Relaxed structures from a DFT study of Al at the Σ5 (310)[001] symmetric tilt grain boundary in fcc Cu

They can include metastable forms and reference structures, such as a clean host or a free molecule. Learned potentials proposed many of the starting structures, and made any amorphous part.

A periodic cell (AlCu159), relaxed in r2SCAN with the first 24 atoms held:
160
Lattice="7.1513 5.6536 0 -7.1513 5.6536 0 0 0 23.2678" pbc="T T T"
Cu 0.894 0.896 0
Cu -4.469 4.713 0
Cu -0.894 4.713 0
Cu 2.682 4.714 0
Cu -2.682 6.549 0
Cu 0.894 6.549 0
Cu 4.47 6.549 0
Cu -0.894 10.367 0
Cu -2.681 3.13 1.147
Cu 0.894 3.131 1.147
Cu -2.682 8.784 1.147
Cu 0.894 8.784 1.147
Cu -0.894 1.404 1.563
Cu -4.469 7.059 1.563
Cu -0.894 7.058 1.563
Cu 2.682 7.058 1.563
Cu -0.894 1.404 21.704
Cu -4.469 7.059 21.704
Cu -0.894 7.058 21.704
Cu 2.682 7.058 21.704
Cu -2.681 3.13 22.12
Cu 0.894 3.131 22.12
Cu -2.682 8.784 22.12
Cu 0.894 8.784 22.12
Cu -6.257 5.357 2.098
Cu -2.681 5.357 2.098
Cu 0.894 5.357 2.098
Cu 4.469 5.357 2.098
Cu -4.468 3.697 2.704
Cu -0.893 3.697 2.704
Cu 2.682 3.697 2.704
Cu -0.893 9.35 2.704
Cu 0.894 1.957 3.288
Cu -2.681 7.61 3.289
Cu 0.895 7.61 3.289
Cu 4.47 7.61 3.289
Cu -4.468 5.935 3.827
Cu -0.893 5.934 3.826
Cu 2.683 5.934 3.825
Cu 6.259 5.934 3.826
Cu -2.68 4.243 4.389
Cu 0.895 4.243 4.388
Cu 4.471 4.243 4.386
Cu 0.896 9.897 4.387
Cu -0.892 2.544 4.969
Cu 2.684 2.546 4.97
Cu -0.89 8.199 4.969
Cu 2.685 8.198 4.97
Cu 0.896 0.845 5.534
Cu -2.679 6.499 5.535
Cu 0.896 6.498 5.534
Cu 4.47 6.497 5.534
Cu -4.465 4.811 6.089
Cu -0.892 4.811 6.089
Cu 2.685 4.812 6.087
Cu -0.891 10.465 6.088
Cu -2.679 3.11 6.657
Cu 0.895 3.113 6.655
Cu -2.679 8.766 6.652
Cu 0.899 8.766 6.654
Cu -0.892 1.413 7.235
Cu -4.464 7.067 7.235
Cu -0.891 7.067 7.234
Cu 2.688 7.066 7.235
Cu -6.252 5.375 7.794
Cu -2.678 5.374 7.798
Cu 0.896 5.376 7.795
Cu 4.474 5.375 7.799
Cu -4.462 3.698 8.341
Cu -0.893 3.699 8.341
Cu 2.688 3.701 8.332
Cu -0.89 9.354 8.332
Cu 0.897 1.958 8.914
Cu -2.676 7.619 8.921
Cu 0.899 7.613 8.913
Cu 4.474 7.611 8.927
Cu -4.468 5.954 9.528
Cu -0.884 5.955 9.529
Cu 2.682 5.951 9.525
Cu 6.265 5.95 9.524
Cu -2.677 4.246 10.077
Cu 0.899 4.251 10.05
Cu 4.475 4.265 10.071
Cu 0.897 9.906 10.051
Cu -0.883 2.517 10.484
Cu 2.677 2.538 10.481
Cu -0.88 8.193 10.482
Cu 2.678 8.172 10.484
Cu 0.898 0.957 11.634
Cu -4.485 4.747 11.632
Cu -0.867 4.744 11.631
Cu 2.673 4.772 11.632
Al -2.674 6.601 11.633
Cu 0.898 6.609 11.631
Cu 4.471 6.602 11.631
Cu -0.875 10.429 11.633
Cu -0.881 2.517 12.784
Cu 2.681 2.538 12.786
Cu -0.879 8.195 12.787
Cu 2.68 8.172 12.783
Cu -2.676 4.245 13.186
Cu 0.901 4.249 13.212
Cu 4.475 4.266 13.194
Cu 0.899 9.906 13.213
Cu 2.682 5.949 13.741
Cu 6.266 5.949 13.743
Cu -4.468 5.953 13.738
Cu -0.885 5.954 13.736
Cu -2.675 7.62 14.346
Cu 4.475 7.611 14.339
Cu 0.9 1.958 14.351
Cu 0.901 7.613 14.353
Cu -4.461 3.699 14.926
Cu -0.892 3.699 14.925
Cu 2.689 3.7 14.934
Cu -0.89 9.355 14.935
Cu -6.25 5.375 15.471
Cu -2.677 5.375 15.466
Cu 0.898 5.375 15.47
Cu 4.475 5.375 15.467
Cu -0.891 1.413 16.03
Cu -4.463 7.067 16.031
Cu -0.89 7.066 16.031
Cu 2.689 7.066 16.031
Cu -2.677 3.112 16.609
Cu 0.896 3.113 16.611
Cu -2.677 8.766 16.613
Cu 0.9 8.767 16.612
Cu -4.465 4.811 17.178
Cu -0.892 4.811 17.177
Cu 2.685 4.811 17.179
Cu -0.891 10.466 17.181
Cu 0.898 0.845 17.731
Cu -2.678 6.499 17.731
Cu 0.898 6.498 17.73
Cu 4.474 6.498 17.732
Cu -0.892 2.545 18.297
Cu 2.684 2.544 18.297
Cu -0.891 8.198 18.297
Cu 2.685 8.199 18.297
Cu -2.68 4.244 18.878
Cu 0.896 4.243 18.878
Cu 4.472 4.244 18.88
Cu 0.896 9.898 18.879
Cu -4.468 5.934 19.441
Cu -0.892 5.934 19.44
Cu 2.684 5.934 19.441
Cu 6.259 5.935 19.442
Cu 0.895 1.957 19.977
Cu -2.68 7.611 19.977
Cu 0.896 7.611 19.977
Cu 4.471 7.611 19.978
Cu -4.469 3.697 20.564
Cu -0.894 3.697 20.563
Cu 2.682 3.697 20.563
Cu -0.893 9.35 20.564
Cu -6.256 5.358 21.169
Cu -2.681 5.358 21.169
Cu 0.895 5.359 21.168
Cu 4.472 5.358 21.169

A periodic cell (AlCu159), relaxed in r2SCAN with the first 24 atoms held:
160
Lattice="7.1513 5.6536 0 -7.1513 5.6536 0 0 0 23.2678" pbc="T T T"
Cu 0.894 0.896 0
Cu -4.469 4.713 0
Cu -0.894 4.713 0
Cu 2.682 4.714 0
Cu -2.682 6.549 0
Cu 0.894 6.549 0
Cu 4.47 6.549 0
Cu -0.894 10.367 0
Cu -2.681 3.13 1.147
Cu 0.894 3.131 1.147
Cu -2.682 8.784 1.147
Cu 0.894 8.784 1.147
Cu -0.894 1.404 1.563
Cu -4.469 7.059 1.563
Cu -0.894 7.058 1.563
Cu 2.682 7.058 1.563
Cu -0.894 1.404 21.704
Cu -4.469 7.059 21.704
Cu -0.894 7.058 21.704
Cu 2.682 7.058 21.704
Cu -2.681 3.13 22.12
Cu 0.894 3.131 22.12
Cu -2.682 8.784 22.12
Cu 0.894 8.784 22.12
Cu -6.256 5.357 2.097
Cu -2.681 5.357 2.098
Cu 0.894 5.357 2.098
Cu 4.47 5.356 2.096
Cu -4.469 3.696 2.704
Cu -0.893 3.695 2.704
Cu 2.683 3.696 2.705
Cu -0.893 9.349 2.704
Cu 0.895 1.955 3.287
Cu -2.681 7.609 3.289
Cu 0.894 7.609 3.287
Cu 4.47 7.609 3.287
Cu -4.468 5.933 3.826
Cu -0.893 5.933 3.826
Cu 2.683 5.932 3.825
Cu 6.26 5.932 3.824
Cu -2.681 4.24 4.387
Cu 0.895 4.24 4.387
Cu 4.471 4.241 4.387
Cu 0.896 9.894 4.386
Cu -0.891 2.542 4.968
Cu 2.685 2.542 4.969
Cu -0.892 8.196 4.968
Cu 2.684 8.196 4.967
Cu 0.896 0.841 5.531
Cu -2.68 6.494 5.535
Cu 0.895 6.496 5.532
Cu 4.471 6.494 5.529
Cu -4.464 4.807 6.088
Cu -0.892 4.807 6.088
Cu 2.686 4.807 6.088
Cu -0.892 10.462 6.087
Cu -2.678 3.106 6.652
Cu 0.897 3.107 6.652
Cu -2.679 8.759 6.655
Cu 0.896 8.762 6.651
Cu -0.894 1.408 7.231
Cu -4.464 7.061 7.236
Cu -0.893 7.063 7.235
Cu 2.689 7.063 7.23
Cu -6.254 5.371 7.789
Cu -2.677 5.369 7.799
Cu 0.896 5.37 7.791
Cu 4.472 5.373 7.803
Cu -4.462 3.695 8.335
Cu -0.893 3.693 8.336
Cu 2.685 3.694 8.341
Cu -0.889 9.35 8.338
Cu 0.892 1.956 8.909
Cu -2.678 7.604 8.937
Cu 0.902 7.61 8.907
Cu 4.473 7.615 8.926
Cu -4.47 5.947 9.522
Cu -0.886 5.948 9.523
Cu 2.672 5.959 9.53
Cu 6.272 5.959 9.528
Cu 0.887 4.249 10.053
Al 4.474 4.24 10.141
Cu -2.678 4.254 10.073
Cu 0.908 9.906 10.05
Cu -0.885 2.528 10.49
Cu 2.654 2.511 10.492
Cu -0.855 8.167 10.491
Cu 2.679 8.183 10.488
Cu -4.475 4.771 11.633
Cu -0.882 4.771 11.634
Cu 2.636 4.779 11.649
Cu -2.679 6.605 11.632
Cu 0.892 6.616 11.649
Cu -0.837 10.439 11.649
Cu 0.906 0.968 11.661
Cu 4.472 6.596 11.652
Cu -0.893 2.53 12.786
Cu 2.686 2.54 12.79
Cu -0.885 8.192 12.788
Cu 2.692 8.182 12.784
Cu -2.678 4.258 13.193
Cu 0.884 4.252 13.224
Cu 4.476 4.271 13.176
Cu 0.914 9.906 13.224
Cu -4.46 5.962 13.737
Cu -0.895 5.961 13.737
Cu 2.68 5.959 13.749
Cu 6.269 5.96 13.752
Cu 0.9 1.965 14.348
Cu -2.676 7.627 14.345
Cu 0.9 7.618 14.348
Cu 4.475 7.617 14.345
Cu -4.458 3.702 14.932
Cu -0.897 3.703 14.933
Cu 2.689 3.708 14.93
Cu -0.893 9.361 14.929
Cu -6.249 5.381 15.471
Cu -2.677 5.383 15.464
Cu 0.894 5.381 15.472
Cu 4.474 5.38 15.464
Cu -0.89 1.418 16.035
Cu -4.464 7.074 16.031
Cu -0.891 7.073 16.031
Cu 2.687 7.071 16.034
Cu -2.678 3.116 16.614
Cu 0.897 3.117 16.61
Cu -2.679 8.772 16.613
Cu 0.898 8.77 16.61
Cu -4.465 4.816 17.178
Cu -0.893 4.816 17.178
Cu 2.684 4.816 17.178
Cu -0.891 10.47 17.178
Cu 0.898 0.849 17.731
Cu -2.679 6.503 17.731
Cu 0.896 6.502 17.732
Cu 4.473 6.5 17.731
Cu -0.891 2.548 18.299
Cu 2.683 2.549 18.298
Cu -0.892 8.202 18.298
Cu 2.684 8.201 18.298
Cu -2.68 4.247 18.879
Cu 0.895 4.246 18.878
Cu 4.471 4.246 18.879
Cu 0.896 9.9 18.878
Cu -4.468 5.937 19.441
Cu -0.893 5.936 19.442
Cu 2.683 5.936 19.442
Cu 6.259 5.936 19.442
Cu 0.896 1.959 19.978
Cu -2.681 7.613 19.978
Cu 0.895 7.612 19.978
Cu 4.472 7.612 19.977
Cu -4.469 3.699 20.564
Cu -0.894 3.698 20.564
Cu 2.682 3.699 20.564
Cu -0.893 9.352 20.565
Cu -6.256 5.359 21.169
Cu -2.681 5.359 21.169
Cu 0.895 5.359 21.169
Cu 4.471 5.359 21.169

A periodic cell (AlCu159), relaxed in r2SCAN with the first 24 atoms held:
160
Lattice="7.1513 5.6536 0 -7.1513 5.6536 0 0 0 23.2678" pbc="T T T"
Cu 0.894 0.896 0
Cu -4.469 4.713 0
Cu -0.894 4.713 0
Cu 2.682 4.714 0
Cu -2.682 6.549 0
Cu 0.894 6.549 0
Cu 4.47 6.549 0
Cu -0.894 10.367 0
Cu -2.681 3.13 1.147
Cu 0.894 3.131 1.147
Cu -2.682 8.784 1.147
Cu 0.894 8.784 1.147
Cu -0.894 1.404 1.563
Cu -4.469 7.059 1.563
Cu -0.894 7.058 1.563
Cu 2.682 7.058 1.563
Cu -0.894 1.404 21.704
Cu -4.469 7.059 21.704
Cu -0.894 7.058 21.704
Cu 2.682 7.058 21.704
Cu -2.681 3.13 22.12
Cu 0.894 3.131 22.12
Cu -2.682 8.784 22.12
Cu 0.894 8.784 22.12
Cu -6.257 5.357 2.097
Cu -2.681 5.357 2.098
Cu 0.893 5.357 2.098
Cu 4.469 5.357 2.097
Cu -4.468 3.696 2.703
Cu -0.893 3.695 2.706
Cu 2.682 3.697 2.702
Cu -0.893 9.351 2.701
Cu 0.893 1.955 3.289
Cu -2.681 7.611 3.288
Cu 0.895 7.61 3.288
Cu 4.471 7.609 3.289
Cu -4.467 5.934 3.825
Cu -0.893 5.934 3.826
Cu 2.683 5.934 3.825
Cu 6.258 5.933 3.825
Cu -2.679 4.241 4.389
Cu 0.894 4.241 4.388
Cu 4.47 4.243 4.383
Cu 0.896 9.896 4.384
Cu -0.892 2.539 4.972
Cu 2.682 2.544 4.966
Cu -0.891 8.2 4.965
Cu 2.686 8.196 4.967
Cu 0.897 0.842 5.535
Cu -2.679 6.498 5.532
Cu 0.896 6.498 5.532
Cu 4.47 6.495 5.535
Cu -4.464 4.807 6.085
Cu -0.891 4.804 6.088
Cu 2.682 4.808 6.085
Cu -0.89 10.466 6.087
Cu -2.681 8.77 6.647
Cu 0.899 8.769 6.647
Cu -2.68 3.104 6.658
Cu 0.897 3.106 6.659
Cu -0.89 1.405 7.24
Cu -4.462 7.065 7.232
Cu -0.89 7.07 7.228
Cu 2.68 7.065 7.233
Cu -6.243 5.373 7.798
Cu -2.68 5.371 7.798
Cu 0.898 5.372 7.798
Cu 4.462 5.374 7.798
Cu -4.462 3.699 8.34
Cu -0.89 3.682 8.342
Cu 2.681 3.699 8.34
Cu -0.889 9.368 8.333
Cu 0.908 1.948 8.929
Cu -2.679 7.636 8.911
Cu 0.896 7.637 8.913
Cu 4.461 7.602 8.929
Cu -4.448 5.955 9.534
Cu 2.667 5.956 9.534
Cu 6.26 5.951 9.521
Al -0.89 5.96 9.566
Cu -2.682 4.227 10.079
Cu 0.902 4.226 10.078
Cu 4.464 4.275 10.07
Cu 0.905 9.929 10.072
Cu -0.891 2.505 10.493
Cu 2.703 2.526 10.492
Cu -0.892 8.225 10.492
Cu 2.667 8.181 10.493
Cu 0.915 0.953 11.632
Cu -4.458 4.767 11.642
Cu 2.679 4.766 11.641
Cu 4.452 6.608 11.631
Cu -0.892 10.449 11.638
Cu -0.889 4.732 11.662
Cu -2.663 6.6 11.663
Cu 0.883 6.602 11.667
Cu -0.889 2.505 12.792
Cu 2.692 2.526 12.787
Cu -0.89 8.196 12.79
Cu 2.684 8.183 12.788
Cu -2.68 4.246 13.212
Cu 0.903 4.245 13.212
Cu 4.474 4.258 13.201
Cu 0.898 9.912 13.2
Cu -4.462 5.953 13.742
Cu -0.891 5.957 13.745
Cu 2.681 5.954 13.741
Cu 6.261 5.946 13.755
Cu 0.903 1.956 14.348
Cu -2.675 7.616 14.347
Cu 0.897 7.616 14.345
Cu 4.471 7.611 14.348
Cu -4.468 3.7 14.933
Cu -0.89 3.697 14.928
Cu 2.688 3.699 14.933
Cu -0.89 9.352 14.937
Cu -6.251 5.375 15.47
Cu -2.677 5.377 15.47
Cu 0.897 5.376 15.469
Cu 4.471 5.375 15.47
Cu -0.89 1.413 16.033
Cu -4.465 7.066 16.033
Cu -0.89 7.067 16.034
Cu 2.683 7.066 16.033
Cu -2.679 3.112 16.611
Cu 0.897 3.112 16.611
Cu -2.678 8.765 16.614
Cu 0.897 8.765 16.614
Cu -4.467 4.811 17.181
Cu -0.892 4.81 17.178
Cu 2.683 4.811 17.18
Cu -0.892 10.466 17.18
Cu 0.897 0.845 17.732
Cu -2.678 6.497 17.733
Cu 0.896 6.497 17.732
Cu 4.472 6.498 17.731
Cu -0.893 2.544 18.298
Cu 2.683 2.544 18.299
Cu -0.892 8.198 18.3
Cu 2.684 8.198 18.299
Cu -2.68 4.243 18.88
Cu 0.895 4.243 18.88
Cu 4.471 4.244 18.879
Cu 0.895 9.897 18.879
Cu -4.468 5.934 19.442
Cu -0.893 5.933 19.442
Cu 2.683 5.934 19.442
Cu 6.258 5.934 19.442
Cu 0.894 1.957 19.978
Cu -2.68 7.611 19.978
Cu 0.896 7.611 19.978
Cu 4.471 7.61 19.978
Cu -4.469 3.697 20.564
Cu -0.894 3.696 20.564
Cu 2.682 3.697 20.564
Cu -0.894 9.351 20.564
Cu -6.256 5.358 21.169
Cu -2.681 5.358 21.169
Cu 0.895 5.358 21.169
Cu 4.471 5.358 21.169

A periodic cell (AlCu159), relaxed in r2SCAN with the first 24 atoms held:
160
Lattice="7.1513 5.6536 0 -7.1513 5.6536 0 0 0 23.2678" pbc="T T T"
Cu 0.894 0.896 0
Cu -4.469 4.713 0
Cu -0.894 4.713 0
Cu 2.682 4.714 0
Cu -2.682 6.549 0
Cu 0.894 6.549 0
Cu 4.47 6.549 0
Cu -0.894 10.367 0
Cu -2.681 3.13 1.147
Cu 0.894 3.131 1.147
Cu -2.682 8.784 1.147
Cu 0.894 8.784 1.147
Cu -0.894 1.404 1.563
Cu -4.469 7.059 1.563
Cu -0.894 7.058 1.563
Cu 2.682 7.058 1.563
Cu -0.894 1.404 21.704
Cu -4.469 7.059 21.704
Cu -0.894 7.058 21.704
Cu 2.682 7.058 21.704
Cu -2.681 3.13 22.12
Cu 0.894 3.131 22.12
Cu -2.682 8.784 22.12
Cu 0.894 8.784 22.12
Cu -6.256 5.357 2.096
Cu -2.682 5.357 2.099
Cu 0.894 5.357 2.096
Cu 4.47 5.357 2.095
Cu -4.468 3.695 2.705
Cu -0.894 3.696 2.704
Cu 2.682 3.696 2.703
Cu -0.892 9.35 2.702
Cu 0.894 1.955 3.288
Cu -2.681 7.61 3.288
Cu 0.895 7.608 3.288
Cu 4.47 7.608 3.289
Cu -4.468 5.933 3.826
Cu -0.892 5.933 3.826
Cu 2.684 5.932 3.824
Cu 6.258 5.932 3.825
Cu -2.68 4.239 4.389
Cu 0.894 4.241 4.384
Cu 4.471 4.242 4.382
Cu 0.896 9.894 4.384
Cu -0.891 2.541 4.97
Cu 2.683 2.544 4.967
Cu -0.891 8.198 4.966
Cu 2.685 8.194 4.97
Cu 0.894 0.84 5.532
Cu -2.68 6.494 5.531
Cu 0.897 6.495 5.532
Cu 4.472 6.492 5.535
Cu -4.467 4.804 6.087
Cu -0.89 4.805 6.088
Cu 2.684 4.81 6.088
Cu -0.891 10.462 6.089
Cu -2.68 8.767 6.649
Cu -2.678 3.103 6.657
Cu 0.897 3.109 6.652
Cu 0.894 8.763 6.651
Cu -0.892 1.409 7.237
Cu -4.472 7.062 7.232
Cu -0.886 7.064 7.232
Cu 2.686 7.064 7.238
Cu -6.256 5.373 7.796
Cu -2.678 5.365 7.798
Cu 0.897 5.374 7.797
Cu 4.472 5.378 7.806
Cu -4.469 3.698 8.339
Cu -0.887 3.697 8.339
Cu 2.679 3.708 8.344
Cu -0.885 9.361 8.345
Cu 0.888 1.961 8.919
Cu 0.905 7.618 8.917
Cu 4.472 7.615 8.931
Al -2.679 7.611 8.958
Cu -4.484 5.949 9.539
Cu -0.87 5.95 9.541
Cu 2.68 5.96 9.538
Cu 6.264 5.958 9.537
Cu -2.679 4.254 10.069
Cu 0.895 4.259 10.069
Cu 4.472 4.265 10.092
Cu 0.899 9.917 10.071
Cu -0.886 2.531 10.491
Cu 2.651 2.534 10.505
Cu -0.856 8.19 10.505
Cu 2.678 8.187 10.491
Cu -4.464 4.765 11.642
Cu -0.89 4.761 11.641
Cu 2.676 4.772 11.641
Cu -2.678 6.615 11.647
Cu 4.469 6.607 11.631
Cu -0.882 10.431 11.642
Cu 0.903 0.952 11.656
Cu 0.891 6.605 11.654
Cu -0.889 2.526 12.787
Cu 2.692 2.536 12.798
Cu -0.893 8.192 12.798
Cu 2.687 8.182 12.786
Cu -2.677 4.254 13.204
Cu 0.897 4.253 13.207
Cu 4.474 4.263 13.2
Cu 0.9 9.909 13.207
Cu -4.463 5.959 13.74
Cu -0.893 5.958 13.739
Cu 2.683 5.957 13.743
Cu 6.263 5.956 13.745
Cu 0.899 1.964 14.346
Cu 0.899 7.618 14.346
Cu 4.475 7.617 14.345
Cu -2.677 7.621 14.352
Cu -4.465 3.703 14.93
Cu -0.892 3.703 14.93
Cu 2.686 3.706 14.936
Cu -0.891 9.36 14.937
Cu -6.251 5.381 15.468
Cu -2.678 5.38 15.468
Cu 0.895 5.38 15.467
Cu 4.473 5.38 15.468
Cu -0.89 1.417 16.031
Cu -4.466 7.072 16.033
Cu -0.89 7.071 16.032
Cu 2.686 7.071 16.031
Cu -2.679 3.116 16.611
Cu 0.896 3.116 16.612
Cu -2.679 8.77 16.615
Cu 0.898 8.77 16.612
Cu -4.467 4.815 17.178
Cu -0.893 4.815 17.178
Cu 2.683 4.816 17.18
Cu -0.891 10.47 17.18
Cu 0.897 0.848 17.731
Cu -2.679 6.501 17.731
Cu 0.897 6.501 17.731
Cu 4.473 6.501 17.731
Cu -0.893 2.547 18.298
Cu 2.683 2.547 18.299
Cu -0.892 8.201 18.299
Cu 2.684 8.2 18.298
Cu -2.681 4.245 18.879
Cu 0.895 4.246 18.879
Cu 4.472 4.246 18.879
Cu 0.896 9.899 18.879
Cu -4.468 5.936 19.441
Cu -0.893 5.936 19.441
Cu 2.683 5.936 19.442
Cu 6.259 5.936 19.442
Cu 0.895 1.958 19.978
Cu -2.68 7.612 19.978
Cu 0.895 7.612 19.978
Cu 4.471 7.612 19.978
Cu -4.469 3.698 20.564
Cu -0.894 3.698 20.564
Cu 2.682 3.699 20.564
Cu -0.894 9.352 20.564
Cu -6.256 5.358 21.169
Cu -2.681 5.359 21.169
Cu 0.895 5.359 21.169
Cu 4.471 5.358 21.169

A periodic cell (AlCu159), relaxed in r2SCAN with the first 24 atoms held:
160
Lattice="7.1513 5.6536 0 -7.1513 5.6536 0 0 0 23.2678" pbc="T T T"
Cu 0.894 0.896 0
Cu -4.469 4.713 0
Cu -0.894 4.713 0
Cu 2.682 4.714 0
Cu -2.682 6.549 0
Cu 0.894 6.549 0
Cu 4.47 6.549 0
Cu -0.894 10.367 0
Cu -2.681 3.13 1.147
Cu 0.894 3.131 1.147
Cu -2.682 8.784 1.147
Cu 0.894 8.784 1.147
Cu -0.894 1.404 1.563
Cu -4.469 7.059 1.563
Cu -0.894 7.058 1.563
Cu 2.682 7.058 1.563
Cu -0.894 1.404 21.704
Cu -4.469 7.059 21.704
Cu -0.894 7.058 21.704
Cu 2.682 7.058 21.704
Cu -2.681 3.13 22.12
Cu 0.894 3.131 22.12
Cu -2.682 8.784 22.12
Cu 0.894 8.784 22.12
Cu -6.256 5.357 2.095
Cu -2.68 5.357 2.098
Cu 0.893 5.357 2.098
Cu 4.469 5.357 2.096
Cu -4.468 3.696 2.703
Cu -0.893 3.695 2.704
Cu 2.682 3.696 2.703
Cu -0.893 9.35 2.701
Cu 0.894 1.956 3.288
Cu -2.68 7.61 3.288
Cu 0.894 7.609 3.288
Cu 4.47 7.609 3.288
Cu -4.467 5.933 3.824
Cu -0.893 5.933 3.828
Cu 2.682 5.933 3.824
Cu 6.259 5.933 3.822
Cu -2.679 4.24 4.388
Cu 0.894 4.24 4.388
Cu 4.471 4.242 4.383
Cu 0.896 9.896 4.383
Cu -0.892 2.54 4.97
Cu 2.685 2.542 4.967
Cu -0.891 8.198 4.966
Cu 2.685 8.196 4.966
Cu 0.895 0.841 5.529
Cu -2.679 6.496 5.534
Cu 0.895 6.496 5.534
Cu 4.472 6.495 5.529
Cu -4.463 4.806 6.083
Cu -0.89 4.803 6.09
Cu 2.683 4.807 6.083
Cu -0.89 10.465 6.084
Cu -2.679 8.766 6.649
Cu 0.897 8.766 6.648
Cu -2.68 3.103 6.656
Cu 0.899 3.103 6.656
Cu -0.889 1.407 7.237
Cu -4.465 7.061 7.23
Cu -0.89 7.061 7.228
Cu 2.685 7.062 7.23
Cu -6.247 5.378 7.79
Cu -2.68 5.363 7.794
Cu 0.9 5.364 7.794
Cu 4.468 5.379 7.79
Cu -4.467 3.695 8.334
Cu -0.889 3.682 8.337
Cu 2.688 3.695 8.335
Cu -0.888 9.36 8.333
Cu 0.908 1.953 8.929
Cu -2.676 7.61 8.911
Cu 0.897 7.611 8.91
Cu 4.464 7.607 8.929
Cu -0.889 5.927 9.514
Cu -4.45 5.954 9.528
Cu 2.671 5.954 9.529
Cu 6.262 5.96 9.526
Cu -2.683 4.241 10.067
Cu 0.903 4.24 10.066
Cu 4.466 4.278 10.053
Cu 0.907 9.934 10.053
Cu -0.89 2.524 10.487
Cu 2.705 2.527 10.489
Al -0.886 8.174 10.511
Cu 2.667 8.182 10.488
Cu 0.909 0.956 11.631
Cu -4.466 4.766 11.635
Cu -0.89 4.756 11.633
Cu 2.688 4.763 11.634
Cu 4.461 6.608 11.629
Cu -0.889 10.434 11.639
Cu -2.682 6.59 11.673
Cu 0.903 6.587 11.671
Cu -0.89 2.521 12.784
Cu 2.689 2.531 12.788
Cu -0.89 8.19 12.824
Cu 2.688 8.185 12.787
Cu 0.899 4.25 13.201
Cu -2.677 4.251 13.202
Cu 4.474 4.26 13.208
Cu 0.9 9.914 13.209
Cu -0.89 5.949 13.745
Cu -4.462 5.955 13.739
Cu 2.683 5.955 13.737
Cu 6.261 5.954 13.748
Cu 0.9 1.96 14.344
Cu 4.474 7.614 14.345
Cu -2.684 7.616 14.359
Cu 0.907 7.617 14.358
Cu -4.464 3.702 14.933
Cu -0.889 3.697 14.929
Cu 2.684 3.702 14.932
Cu -0.89 9.363 14.948
Cu -6.249 5.38 15.471
Cu -2.677 5.376 15.469
Cu 0.898 5.376 15.468
Cu 4.47 5.379 15.47
Cu -0.889 1.414 16.033
Cu -4.469 7.068 16.035
Cu -0.89 7.071 16.032
Cu 2.688 7.067 16.035
Cu -2.677 3.113 16.612
Cu 0.897 3.113 16.611
Cu -2.681 8.769 16.616
Cu 0.899 8.769 16.616
Cu -4.466 4.813 17.181
Cu -0.891 4.813 17.177
Cu 2.682 4.813 17.181
Cu -0.891 10.47 17.185
Cu 0.897 0.846 17.735
Cu -2.679 6.5 17.731
Cu 0.897 6.5 17.731
Cu 4.473 6.498 17.734
Cu -0.892 2.546 18.298
Cu 2.682 2.545 18.3
Cu -0.892 8.2 18.299
Cu 2.685 8.199 18.299
Cu -2.679 4.245 18.879
Cu 0.894 4.244 18.879
Cu 4.471 4.244 18.881
Cu 0.896 9.898 18.881
Cu -4.467 5.935 19.443
Cu -0.893 5.935 19.441
Cu 2.682 5.935 19.442
Cu 6.259 5.936 19.445
Cu 0.895 1.958 19.979
Cu -2.68 7.611 19.978
Cu 0.895 7.611 19.978
Cu 4.471 7.612 19.978
Cu -4.469 3.698 20.565
Cu -0.894 3.697 20.564
Cu 2.681 3.698 20.565
Cu -0.893 9.351 20.565
Cu -6.255 5.358 21.17
Cu -2.68 5.358 21.169
Cu 0.894 5.359 21.169
Cu 4.47 5.358 21.17
